Relaxed crystal structures

TlAuBr4 (C2/c), relaxed in r2SCAN+rVV10:
{"group": "C2/c", "cell": {"a": 12.499, "b": 5.966, "c": 10.154, "beta": 100.24}, "sites": [["Tl", "4e", 0, 0.2624, 0.25], ["Au", "4c", 0.25, 0.25, 0], ["Br", "8f", 0.0533, 0.2469, 0.9274], ["Br", "8f", 0.2327, 0.4381, 0.6534]]}

AuBr2F (C2/m), relaxed in r2SCAN+rVV10:
{"group": "C2/m", "cell": {"a": 7.264, "b": 10.235, "c": 6.325, "beta": 101.03}, "sites": [["Au", "4g", 0, 0.1573, 0], ["F", "4i", 0.0931, 0, 0.203], ["Br", "8j", 0.1147, 0.3201, 0.2551]]}

AuBr2Cl (C2/m), relaxed in r2SCAN+rVV10:
{"group": "C2/m", "cell": {"a": 7.363, "b": 10.548, "c": 6.293, "beta": 99.25}, "sites": [["Au", "4g", 0, 0.1658, 0], ["Cl", "4i", 0.1195, 0, 0.2406], ["Br", "8j", 0.1197, 0.3267, 0.253]]}

AuBr2Cl (C2/m), relaxed in r2SCAN+rVV10:
{"group": "C2/m", "cell": {"a": 7.378, "b": 10.522, "c": 7.375, "beta": 123.27}, "sites": [["Au", "4g", 0, 0.1659, 0], ["Cl", "4i", 0.2175, 0, 0.243], ["Br", "8j", 0.2259, 0.3279, 0.2534]]}

AuBr2Cl (I4/mcm), relaxed in r2SCAN+rVV10:
{"group": "I4/mcm", "cell": {"a": 11.454, "c": 7.226}, "sites": [["Au", "8h", 0.1079, 0.6079, 0], ["Cl", "8h", 0.3997, 0.8997, 0], ["Br", "16k", 0.3179, 0.608, 0]]}

AuBr3 (I4/mcm), relaxed in r2SCAN+rVV10:
{"group": "I4/mcm", "cell": {"a": 11.658, "c": 7.32}, "sites": [["Au", "8h", 0.1099, 0.6099, 0], ["Br", "8h", 0.3954, 0.8954, 0], ["Br", "16k", 0.3175, 0.6075, 0]]}

KAuBr4 (I4/mcm), relaxed in r2SCAN+rVV10:
{"group": "I4/mcm", "cell": {"a": 7.615, "c": 13.433}, "sites": [["K", "4a", 0, 0, 0.25], ["Au", "4d", 0, 0.5, 0], ["Br", "16l", 0.164, 0.664, 0.1264]]}

TlAuBr4 (I4/mcm), relaxed in r2SCAN+rVV10:
{"group": "I4/mcm", "cell": {"a": 7.577, "c": 13.66}, "sites": [["Tl", "4a", 0, 0, 0.25], ["Au", "4d", 0, 0.5, 0], ["Br", "16l", 0.1646, 0.6646, 0.1248]]}

AuBr2Cl (Pnnm), relaxed in r2SCAN+rVV10:
{"group": "Pnnm", "cell": {"a": 6.258, "b": 7.378, "c": 10.526}, "sites": [["Au", "4e", 0, 0, 0.1663], ["Cl", "4g", 0.2185, 0.1184, 0], ["Br", "8h", 0.2319, 0.1149, 0.3291]]}

Tl2PdBr6 (R-3), relaxed in r2SCAN+rVV10:
{"group": "R-3", "cell": {"a": 7.196, "c": 17.503}, "sites": [["Pd", "3a", 0, 0, 0], ["Tl", "6c", 0, 0, 0.2505], ["Br", "18f", 0.6761, 0.817, 0.0815]]}
